Relaxed structures: P3221 SiO2(10-10) on P21/c LaTaO4(001)

3 cells of SiO2(10-10) on 2 of LaTaO4(001), with [0001] along [010]; the film is strained by +4.2% and +3.3% in the plane and −1.6% along its normal. The learned potential PET-MAD placed the film on the substrate, for up to three pairs of terminations. DFT then relaxed up to 6 Å on each side of the interface, with the rest of the substrate held and the rest of the film rigid, and the same atoms of each slab alone.

The interface (20 La, 170 O, 45 Si and 20 Ta atoms), relaxed in r2SCAN+rVV10:
255
Lattice="5.5612 0 0 0 15.2348 0 0 0 53.76" pbc="T T F"
O 4.674 6.213 7.28
O 4.674 13.83 7.28
La 1.226 5.047 7.658
La 1.226 12.664 7.658
O 2.657 2.759 7.84
O 2.657 10.376 7.84
O 0.158 3.07 8.139
O 0.158 10.687 8.139
O 2.252 7.516 8.217
O 2.252 15.133 8.217
Ta 1.396 1.602 8.573
Ta 1.396 9.219 8.573
Ta 4.119 6.748 8.956
Ta 4.119 14.365 8.956
O 5.136 0.768 9.081
O 5.136 8.386 9.081
O 2.813 5.225 9.346
O 2.813 12.843 9.346
O 5.516 5.518 9.601
O 5.516 13.135 9.601
La 4.088 3.267 9.831
La 4.088 10.884 9.831
O 1.989 1.871 10.311
O 1.989 9.489 10.311
O 3.739 7.113 11.096
O 3.739 14.73 11.096
La 1.544 5.932 11.397
La 1.544 13.55 11.397
O 0.052 3.439 11.685
O 0.052 11.057 11.685
O 2.677 3.899 11.949
O 2.677 11.516 11.949
O 0.508 0.638 12.279
Ta 1.48 2.319 12.264
O 0.508 8.255 12.279
Ta 1.48 9.936 12.264
O 3.252 1.579 12.887
O 3.252 9.197 12.887
Ta 4.26 7.521 12.958
Ta 4.26 15.139 12.958
O 5.469 5.933 13.201
O 5.469 13.55 13.201
O 2.836 6.33 13.441
O 2.836 13.948 13.441
La 4.29 3.959 13.752
La 4.29 11.577 13.752
O 0.921 2.684 14.09
O 0.921 10.301 14.09
O 4.64 0.298 14.883
O 4.64 7.916 14.883
La 1.271 6.64 15.221
La 1.271 14.258 15.221
O 2.725 4.269 15.533
O 2.725 11.887 15.533
O 0.092 4.666 15.772
O 0.092 12.284 15.772
Ta 1.301 3.078 16.016
Ta 1.301 10.696 16.016
O 2.31 1.403 16.086
O 2.31 9.02 16.086
O 5.09 2.352 16.71
O 5.09 9.969 16.71
Ta 4.082 0.676 16.78
Ta 4.082 8.294 16.78
O 2.873 6.706 17.024
O 2.873 14.323 17.024
O 5.506 7.103 17.263
O 5.506 14.72 17.263
La 4.052 4.732 17.575
La 4.052 12.349 17.575
O 1.86 3.456 17.912
O 1.86 11.074 17.912
O 3.702 1.071 18.706
O 3.702 8.688 18.706
La 1.509 7.413 19.043
La 1.509 15.03 19.043
O 0.056 5.042 19.355
O 0.056 12.659 19.355
O 2.689 5.439 19.594
O 2.689 13.056 19.594
Ta 1.479 3.851 19.838
Ta 1.479 11.468 19.838
O 0.471 2.175 19.908
O 0.471 9.793 19.908
O 3.246 3.105 20.59
Ta 4.262 9.039 20.582
O 3.219 10.729 20.571
Ta 4.268 1.433 20.681
O 5.453 7.459 20.743
O 5.465 15.109 20.931
O 2.848 7.826 21.073
O 2.833 0.272 21.2
La 4.239 5.548 21.393
La 4.216 13.139 21.482
O 1.005 4.303 21.73
O 0.895 11.961 21.686
O 4.682 9.35 22.459
O 4.694 1.871 22.674
La 1.298 8.252 22.854
La 1.317 0.519 23.124
O 0.058 6.338 23.224
O 2.774 5.836 23.304
O 2.563 13.394 23.421
Ta 1.243 4.74 23.55
O 2.21 10.557 23.65
Ta 1.149 12.092 23.596
O 0.008 13.912 23.571
O 4.802 11.504 23.791
O 2.324 3.154 23.921
O 5.079 4.064 24.053
O 3.02 8.174 24.417
Ta 4.123 9.688 24.358
Ta 4.051 2.393 24.507
O 3.169 0.756 24.621
O 5.532 8.666 24.94
La 4.234 6.312 25.166
La 4.079 13.35 25.287
O 0.17 1.625 25.466
O 1.05 5.997 25.622
O 0.935 12.139 25.634
O 3.8 3.794 26.142
O 3.618 10.336 26.173
O 4.21 14.899 26.834
Si 0.792 1.768 26.975
Si 1.381 6.724 27.029
O 2.133 8.16 26.954
O 1.509 3.221 27.116
Si 1.169 12.093 27.233
Si 2.84 4.069 27.412
Si 2.842 9.57 27.375
O 2.277 13.271 27.389
O 1.828 0.632 27.545
O 2.507 5.679 27.615
O 1.729 10.684 27.837
Si 2.957 14.731 27.784
O 5.549 6.984 27.904
O 5.29 12.465 27.937
O 5.179 1.86 28.072
O 3.895 9.069 28.526
O 3.57 3.751 28.824
Si 4.909 7.938 29.121
O 3.613 14.339 29.236
Si 4.818 2.834 29.284
Si 4.792 13.206 29.326
O 0.507 3.731 29.81
O 0.587 8.728 29.808
O 0.595 13.899 29.834
O 4.154 7.008 30.23
O 4.218 12.051 30.315
O 4.288 1.85 30.435
O 1.935 0.633 30.97
O 1.961 5.672 30.959
O 1.968 10.744 30.953
Si 1.234 4.234 31.174
Si 1.235 9.31 31.176
Si 1.259 14.418 31.207
Si 3.05 1.709 31.436
Si 3.05 6.787 31.436
Si 3.05 11.865 31.436
O 2.337 3.149 31.666
O 2.337 8.227 31.666
O 2.337 13.306 31.666
O 0.039 4.384 32.265
O 0.039 9.462 32.265
O 0.039 14.54 32.265
O 3.736 1.191 32.805
O 3.736 6.269 32.805
O 3.736 11.348 32.805
Si 4.925 0.253 33.385
Si 4.925 5.332 33.385
Si 4.925 10.41 33.385
O 0.551 1.192 33.966
O 0.551 6.271 33.966
O 0.551 11.349 33.966
O 4.252 4.383 34.507
O 4.252 9.461 34.507
O 4.252 14.539 34.507
O 1.95 3.15 35.105
O 1.95 8.228 35.105
O 1.95 13.307 35.105
Si 1.238 1.709 35.335
Si 1.238 6.787 35.335
Si 1.238 11.866 35.335
Si 3.05 4.248 35.588
Si 3.05 9.326 35.588
Si 3.05 14.404 35.588
O 2.337 0.61 35.818
O 2.337 5.688 35.818
O 2.337 10.766 35.818
O 0.039 1.845 36.417
O 0.039 6.923 36.417
O 0.039 12.001 36.417
O 3.736 3.73 36.958
O 3.736 8.809 36.958
O 3.736 13.887 36.958
Si 4.925 2.792 37.538
Si 4.925 7.871 37.538
Si 4.925 12.949 37.538
O 0.551 3.731 38.118
O 0.551 8.81 38.118
O 0.551 13.888 38.118
O 4.252 1.843 38.659
O 4.252 6.922 38.659
O 4.252 12 38.659
O 1.95 0.611 39.257
O 1.95 5.689 39.257
O 1.95 10.768 39.257
Si 1.238 4.248 39.487
Si 1.238 9.327 39.487
Si 1.238 14.405 39.487
Si 3.05 1.709 39.74
Si 3.05 6.787 39.74
Si 3.05 11.865 39.74
O 2.337 3.149 39.97
O 2.337 8.227 39.97
O 2.337 13.306 39.97
O 0.039 4.384 40.569
O 0.039 9.462 40.569
O 0.039 14.54 40.569
O 3.741 1.19 41.109
O 3.741 6.268 41.109
O 3.741 11.346 41.109
Si 4.943 0.272 41.686
Si 4.943 5.35 41.686
Si 4.943 10.428 41.686
O 0.566 1.216 42.258
O 0.566 6.294 42.258
O 0.566 11.372 42.258
O 4.318 4.418 42.848
O 4.318 9.496 42.848
O 4.318 14.575 42.848
O 2.096 3.069 43.353
O 2.096 8.147 43.353
O 2.096 13.225 43.353
Si 1.303 1.683 43.618
Si 1.303 6.762 43.618
Si 1.303 11.84 43.618
Si 3.098 4.212 43.903
Si 3.098 9.291 43.903
Si 3.098 14.369 43.903
O 2.31 0.525 44.11
O 2.31 5.603 44.11
O 2.31 10.681 44.11
O 0.127 1.977 44.709
O 0.127 7.055 44.709
O 0.127 12.134 44.709
O 3.812 3.712 45.274
O 3.812 8.791 45.274
O 3.812 13.869 45.274
Si 5.324 3.275 45.597
Si 5.324 8.354 45.597
Si 5.324 13.432 45.597
O 0.731 4.008 46.494
O 0.731 9.086 46.494
O 0.731 14.165 46.494

The strained slab of P3221 SiO2(10-10) alone (90 O and 45 Si atoms), relaxed in r2SCAN+rVV10:
135
Lattice="5.5612 0 0 0 15.2348 0 0 0 33.6" pbc="T T F"
O 4.34 4.538 6.706
O 4.34 9.617 6.706
O 4.34 14.695 6.706
O 2.191 2.791 7.205
O 2.19 7.869 7.205
O 2.19 12.948 7.205
Si 3.184 4.115 7.607
Si 3.184 9.194 7.607
Si 3.184 14.272 7.607
Si 1.385 1.611 7.828
Si 1.385 6.689 7.828
Si 1.385 11.768 7.828
O 1.973 0.178 7.928
O 1.973 5.256 7.928
O 1.973 10.335 7.928
O 0.04 1.874 8.601
O 0.04 6.952 8.601
O 0.04 12.031 8.601
O 3.628 3.651 9.15
O 3.627 8.729 9.15
O 3.628 13.808 9.15
Si 4.871 2.824 9.728
Si 4.87 7.903 9.728
Si 4.871 12.981 9.728
O 0.515 3.731 10.316
O 0.515 8.809 10.316
O 0.515 13.888 10.316
O 4.256 1.823 10.847
O 4.256 6.902 10.847
O 4.256 11.98 10.847
O 1.965 0.586 11.432
O 1.965 5.664 11.433
O 1.965 10.742 11.433
Si 1.239 4.228 11.672
Si 1.239 9.306 11.672
Si 1.239 14.385 11.672
Si 3.055 1.691 11.929
Si 3.055 6.769 11.929
Si 3.055 11.847 11.929
O 2.342 3.131 12.16
O 2.342 8.209 12.16
O 2.342 13.288 12.16
O 0.043 4.366 12.758
O 0.043 9.444 12.758
O 0.043 14.522 12.758
O 3.741 1.173 13.299
O 3.741 6.252 13.299
O 3.741 11.33 13.299
Si 4.93 0.235 13.879
Si 4.93 5.314 13.879
Si 4.93 10.392 13.879
O 0.556 1.174 14.46
O 0.556 6.253 14.46
O 0.556 11.331 14.46
O 4.256 4.365 15.001
O 4.256 9.443 15.001
O 4.256 14.521 15.001
O 1.954 3.132 15.598
O 1.954 8.211 15.598
O 1.954 13.289 15.598
Si 1.243 1.692 15.829
Si 1.243 6.77 15.829
Si 1.243 11.848 15.829
Si 3.055 4.23 16.081
Si 3.055 9.308 16.081
Si 3.055 14.386 16.081
O 2.342 0.592 16.312
O 2.342 5.67 16.312
O 2.342 10.748 16.312
O 0.043 1.827 16.911
O 0.043 6.905 16.911
O 0.043 11.983 16.911
O 3.741 3.713 17.451
O 3.741 8.791 17.451
O 3.741 13.869 17.451
Si 4.93 2.775 18.031
Si 4.93 7.853 18.031
Si 4.93 12.931 18.031
O 0.556 3.714 18.612
O 0.556 8.792 18.612
O 0.556 13.87 18.612
O 4.256 1.825 19.153
O 4.256 6.904 19.153
O 4.256 11.982 19.153
O 1.954 0.593 19.751
O 1.954 5.671 19.751
O 1.954 10.75 19.751
Si 1.243 4.231 19.981
Si 1.243 9.309 19.981
Si 1.243 14.387 19.981
Si 3.055 1.691 20.234
Si 3.055 6.769 20.234
Si 3.055 11.847 20.234
O 2.342 3.131 20.464
O 2.342 8.209 20.464
O 2.342 13.288 20.464
O 0.043 4.366 21.063
O 0.043 9.444 21.063
O 0.043 14.522 21.063
O 3.746 1.172 21.602
O 3.746 6.25 21.602
O 3.746 11.328 21.602
Si 4.948 0.254 22.18
Si 4.948 5.332 22.18
Si 4.948 10.41 22.18
O 0.571 1.198 22.752
O 0.571 6.276 22.752
O 0.571 11.354 22.752
O 4.323 4.4 23.342
O 4.323 9.479 23.342
O 4.323 14.557 23.342
O 2.101 3.051 23.847
O 2.101 8.129 23.847
O 2.101 13.207 23.847
Si 1.308 1.666 24.112
Si 1.308 6.744 24.112
Si 1.308 11.822 24.112
Si 3.103 4.195 24.397
Si 3.103 9.273 24.397
Si 3.103 14.351 24.397
O 2.315 0.507 24.604
O 2.315 5.585 24.604
O 2.315 10.663 24.604
O 0.132 1.959 25.203
O 0.132 7.037 25.203
O 0.132 12.116 25.203
O 3.816 3.695 25.768
O 3.816 8.773 25.768
O 3.816 13.851 25.768
Si 5.328 3.257 26.091
Si 5.328 8.336 26.091
Si 5.328 13.414 26.091
O 0.736 3.99 26.988
O 0.736 9.069 26.988
O 0.736 14.147 26.988

The interface (20 La, 170 O, 45 Si and 20 Ta atoms), relaxed in r2SCAN+rVV10:
255
Lattice="5.5612 0 0 0 15.2348 0 0 0 53.76" pbc="T T F"
O 4.674 6.213 7.303
O 4.674 13.83 7.303
La 1.226 5.047 7.681
La 1.226 12.664 7.681
O 2.657 2.759 7.863
O 2.657 10.376 7.863
O 0.158 3.07 8.162
O 2.252 7.516 8.24
O 0.158 10.687 8.162
O 2.252 15.133 8.24
Ta 1.396 1.602 8.596
Ta 1.396 9.219 8.596
Ta 4.119 6.748 8.979
Ta 4.119 14.365 8.979
O 5.136 0.768 9.104
O 5.136 8.386 9.104
O 2.813 5.225 9.369
O 2.813 12.843 9.369
O 5.516 5.518 9.624
O 5.516 13.135 9.624
La 4.088 3.267 9.854
La 4.088 10.884 9.854
O 1.989 1.871 10.335
O 1.989 9.489 10.335
O 3.739 7.113 11.119
O 3.739 14.73 11.119
La 1.544 5.932 11.421
La 1.544 13.55 11.421
O 0.052 3.439 11.708
O 0.052 11.057 11.708
O 2.677 3.899 11.972
O 2.677 11.516 11.972
O 0.508 0.638 12.302
Ta 1.48 2.319 12.287
O 0.508 8.255 12.302
Ta 1.48 9.936 12.287
O 3.252 1.579 12.911
O 3.252 9.197 12.911
Ta 4.26 7.521 12.981
Ta 4.26 15.139 12.981
O 5.469 5.933 13.225
O 5.469 13.55 13.225
O 2.836 6.33 13.464
O 2.836 13.948 13.464
La 4.29 3.959 13.775
La 4.29 11.577 13.775
O 0.921 2.684 14.113
O 0.921 10.301 14.113
O 4.64 0.298 14.907
O 4.64 7.916 14.907
La 1.271 6.64 15.244
La 1.271 14.258 15.244
O 2.725 4.269 15.556
O 2.725 11.887 15.556
O 0.092 4.666 15.795
O 0.092 12.284 15.795
Ta 1.301 3.078 16.039
Ta 1.301 10.696 16.039
O 2.31 1.403 16.109
O 2.31 9.02 16.109
O 5.09 2.352 16.733
O 5.09 9.969 16.733
Ta 4.082 0.676 16.803
Ta 4.082 8.294 16.803
O 2.873 6.706 17.047
O 2.873 14.323 17.047
O 5.506 7.103 17.286
O 5.506 14.72 17.286
La 4.052 4.732 17.598
La 4.052 12.349 17.598
O 1.86 3.456 17.935
O 1.86 11.074 17.935
O 3.702 1.071 18.729
O 3.702 8.688 18.729
La 1.509 7.413 19.066
La 1.509 15.03 19.066
O 0.056 5.042 19.378
O 0.056 12.659 19.378
O 2.689 5.439 19.617
O 2.689 13.056 19.617
O 0.471 2.175 19.931
Ta 1.479 3.851 19.861
O 0.471 9.793 19.931
Ta 1.479 11.468 19.861
O 3.246 3.135 20.548
Ta 4.266 9.056 20.608
O 3.242 10.73 20.565
Ta 4.215 1.445 20.71
O 5.495 7.485 20.819
O 5.432 15.116 20.986
O 2.873 7.827 21.115
O 2.781 0.292 21.218
La 4.303 5.535 21.344
La 4.272 13.136 21.516
O 0.918 4.248 21.735
O 0.978 11.945 21.741
O 4.705 9.415 22.486
O 4.56 1.915 22.644
La 1.301 8.257 22.865
La 1.103 0.684 23.132
O 2.981 5.534 23.273
O 0.177 6.186 23.296
O 2.341 10.457 23.539
O 2.268 2.879 23.642
Ta 1.368 4.624 23.572
Ta 1.388 12.101 23.648
O 2.888 13.278 23.586
O 0.266 13.814 23.556
O 5.072 11.415 24.119
O 3.053 8.065 24.407
Ta 4.122 9.694 24.386
O 5.273 3.798 24.452
Ta 3.947 2.43 24.604
O 5.514 8.563 24.933
O 4.908 0.936 25.034
La 4.393 6.4 25.161
O 2.262 1.011 25.393
O 1.625 5.568 25.425
La 4.554 13.481 25.494
O 1.407 12.026 25.723
O 3.361 10.303 26.099
O 3.282 3.689 26.151
Si 2.211 4.767 26.696
Si 2.212 0.3 26.847
Si 2.019 10.929 26.755
O 3.205 14.307 26.97
O 0.933 9.817 27.292
O 0.715 14.876 27.274
O 0.863 4.284 27.422
O 3.061 5.948 27.57
O 2.641 1.367 28.023
O 2.57 11.706 28.067
O 4.902 7.778 28.212
O 5.008 12.812 28.393
Si 0.129 9.209 28.561
O 4.833 2.686 28.711
Si 0.168 14.264 28.694
Si 0.173 4.003 28.844
Si 3.962 6.556 28.818
Si 3.896 11.747 28.976
Si 3.846 1.46 29.096
O 4.591 10.285 29.076
O 4.684 0.093 29.317
O 4.875 5.309 29.303
O 1.383 14.002 29.733
O 1.433 3.823 29.824
O 1.202 8.953 29.757
O 3.08 7.133 30.048
O 3.314 12.201 30.413
O 3.17 1.835 30.515
Si 1.966 8.034 30.847
Si 2.025 13.073 30.895
Si 2.013 2.856 30.965
O 0.76 1.986 31.478
O 0.839 7.058 31.488
O 0.835 12.128 31.476
O 2.661 3.874 32.02
O 2.661 8.953 32.02
O 2.661 14.031 32.02
O 4.963 0.028 32.618
O 4.963 5.107 32.618
O 4.963 10.185 32.618
Si 0.113 1.469 32.849
Si 0.113 6.548 32.849
Si 0.113 11.626 32.849
Si 3.863 4.009 33.101
Si 3.863 9.087 33.101
Si 3.863 14.166 33.101
O 4.576 2.569 33.331
O 4.576 7.647 33.331
O 4.576 12.725 33.331
O 1.313 1.334 33.93
O 1.313 6.412 33.93
O 1.313 11.491 33.93
O 3.176 4.526 34.471
O 3.176 9.605 34.471
O 3.176 14.683 34.471
Si 1.988 0.386 35.051
Si 1.988 5.464 35.051
Si 1.988 10.543 35.051
O 0.8 4.526 35.631
O 0.8 9.604 35.631
O 0.8 14.682 35.631
O 2.661 1.335 36.172
O 2.661 6.414 36.172
O 2.661 11.492 36.172
O 4.963 2.568 36.77
O 4.963 7.646 36.77
O 4.963 12.724 36.77
Si 0.113 4.008 37.001
Si 0.113 9.087 37.001
Si 0.113 14.165 37.001
Si 3.863 1.47 37.253
Si 3.863 6.548 37.253
Si 3.863 11.627 37.253
O 4.576 0.03 37.483
O 4.576 5.108 37.483
O 4.576 10.186 37.483
O 1.313 3.873 38.082
O 1.313 8.951 38.082
O 1.313 14.03 38.082
O 3.176 1.987 38.623
O 3.176 7.066 38.623
O 3.176 12.144 38.623
Si 1.988 2.925 39.203
Si 1.988 8.004 39.203
Si 1.988 13.082 39.203
O 0.8 1.986 39.783
O 0.8 7.065 39.783
O 0.8 12.143 39.783
O 2.661 3.874 40.325
O 2.661 8.953 40.325
O 2.661 14.031 40.325
O 4.963 0.028 40.922
O 4.963 5.107 40.922
O 4.963 10.185 40.922
Si 0.113 1.469 41.153
Si 0.113 6.548 41.153
Si 0.113 11.626 41.153
Si 3.86 4.009 41.403
Si 3.86 9.087 41.403
Si 3.86 14.165 41.403
O 4.586 2.575 41.652
O 4.586 7.653 41.652
O 4.586 12.731 41.652
O 1.309 1.333 42.242
O 1.309 6.411 42.242
O 1.309 11.489 42.242
O 3.142 4.506 42.764
O 3.142 9.585 42.764
O 3.142 14.663 42.764
Si 1.947 0.344 43.355
Si 1.947 5.423 43.355
Si 1.947 10.501 43.355
O 0.731 4.596 43.982
O 0.731 9.674 43.982
O 0.731 14.752 43.982
O 2.691 1.31 44.463
O 2.691 6.388 44.463
O 2.691 11.466 44.463
Si 4.039 1.551 45.237
O 4.62 2.99 45.156
Si 4.039 6.629 45.237
O 4.62 8.068 45.156
Si 4.039 11.707 45.237
O 4.62 13.146 45.156
Si 0.261 4.132 45.513
Si 0.261 9.21 45.513
Si 0.261 14.288 45.513
O 4.809 0.371 45.91
O 4.809 5.449 45.91
O 4.809 10.527 45.91
O 1.374 3.698 46.46
O 1.374 8.776 46.46
O 1.374 13.854 46.46

The strained slab of P3221 SiO2(10-10) alone (90 O and 45 Si atoms), relaxed in r2SCAN+rVV10:
135
Lattice="5.5612 0 0 0 15.2348 0 0 0 34.56" pbc="T T F"
O 3.322 9.398 7.406
O 3.5 4.086 7.802
O 3.48 14.17 7.893
Si 2.358 10.107 8.327
Si 2.429 4.923 8.465
Si 2.42 15.054 8.51
O 0.884 4.543 8.674
O 0.858 9.654 8.683
O 0.862 14.714 8.689
O 2.746 6.302 9.243
O 2.756 1.213 9.25
O 2.74 11.372 9.253
O 4.948 7.725 9.824
O 4.978 2.617 9.878
O 4.988 12.754 9.89
Si 0.153 4.038 10.035
Si 0.156 9.125 10.045
Si 0.139 14.186 10.048
Si 3.936 1.486 10.347
Si 3.936 6.578 10.328
Si 3.922 11.637 10.34
O 4.692 0.08 10.624
O 4.713 5.182 10.593
O 4.682 10.231 10.61
O 1.389 3.854 11.091
O 1.379 8.914 11.097
O 1.389 14.012 11.091
O 3.19 1.964 11.699
O 3.204 7.048 11.691
O 3.185 12.117 11.697
Si 2.003 2.913 12.256
Si 2.01 7.985 12.258
Si 2.003 13.07 12.255
O 0.801 1.996 12.838
O 0.811 7.063 12.839
O 0.8 12.153 12.839
O 2.663 3.873 13.379
O 2.663 8.951 13.379
O 2.663 14.029 13.379
O 4.965 0.027 13.976
O 4.965 5.105 13.976
O 4.965 10.184 13.976
Si 0.115 1.468 14.207
Si 0.115 6.546 14.207
Si 0.115 11.624 14.207
Si 3.864 4.008 14.459
Si 3.864 9.086 14.459
Si 3.864 14.164 14.459
O 4.577 2.567 14.69
O 4.577 7.646 14.69
O 4.577 12.724 14.69
O 1.314 1.333 15.289
O 1.314 6.411 15.289
O 1.314 11.489 15.289
O 3.178 4.525 15.829
O 3.178 9.603 15.829
O 3.178 14.681 15.829
Si 1.989 0.385 16.409
Si 1.989 5.463 16.409
Si 1.989 10.541 16.409
O 0.802 4.524 16.99
O 0.802 9.602 16.99
O 0.802 14.681 16.99
O 2.663 1.334 17.531
O 2.663 6.412 17.531
O 2.663 11.49 17.531
O 4.965 2.566 18.129
O 4.965 7.644 18.129
O 4.965 12.723 18.129
Si 0.115 4.007 18.359
Si 0.115 9.085 18.359
Si 0.115 14.163 18.359
Si 3.864 1.468 18.612
Si 3.864 6.547 18.612
Si 3.864 11.625 18.612
O 4.577 0.028 18.842
O 4.577 5.106 18.842
O 4.577 10.185 18.842
O 1.314 3.872 19.441
O 1.314 8.95 19.441
O 1.314 14.028 19.441
O 3.178 1.986 19.982
O 3.178 7.064 19.982
O 3.178 12.142 19.982
Si 1.989 2.924 20.561
Si 1.989 8.002 20.561
Si 1.989 13.08 20.561
O 0.802 1.985 21.142
O 0.802 7.063 21.142
O 0.802 12.141 21.142
O 2.663 3.873 21.683
O 2.663 8.951 21.683
O 2.663 14.029 21.683
O 4.965 0.027 22.281
O 4.965 5.105 22.281
O 4.965 10.184 22.281
Si 0.115 1.468 22.512
Si 0.115 6.546 22.512
Si 0.115 11.624 22.512
Si 3.862 4.007 22.762
Si 3.862 9.086 22.762
Si 3.862 14.164 22.762
O 4.588 2.573 23.011
O 4.588 7.652 23.011
O 4.588 12.73 23.011
O 1.311 1.331 23.601
O 1.311 6.41 23.601
O 1.311 11.488 23.601
O 3.143 4.505 24.123
O 3.143 9.583 24.123
O 3.143 14.662 24.123
Si 1.949 0.343 24.714
Si 1.949 5.421 24.714
Si 1.949 10.499 24.714
O 0.732 4.594 25.34
O 0.732 9.673 25.34
O 0.732 14.751 25.34
O 2.692 1.308 25.822
O 2.692 6.387 25.822
O 2.692 11.465 25.822
O 4.622 2.988 26.515
O 4.622 8.067 26.515
O 4.622 13.145 26.515
Si 4.041 1.549 26.596
Si 4.041 6.627 26.596
Si 4.041 11.706 26.596
Si 0.263 4.13 26.872
Si 0.263 9.208 26.872
Si 0.263 14.287 26.872
O 4.81 0.369 27.268
O 4.81 5.447 27.268
O 4.81 10.526 27.268
O 1.376 3.696 27.819
O 1.376 8.775 27.819
O 1.376 13.853 27.819
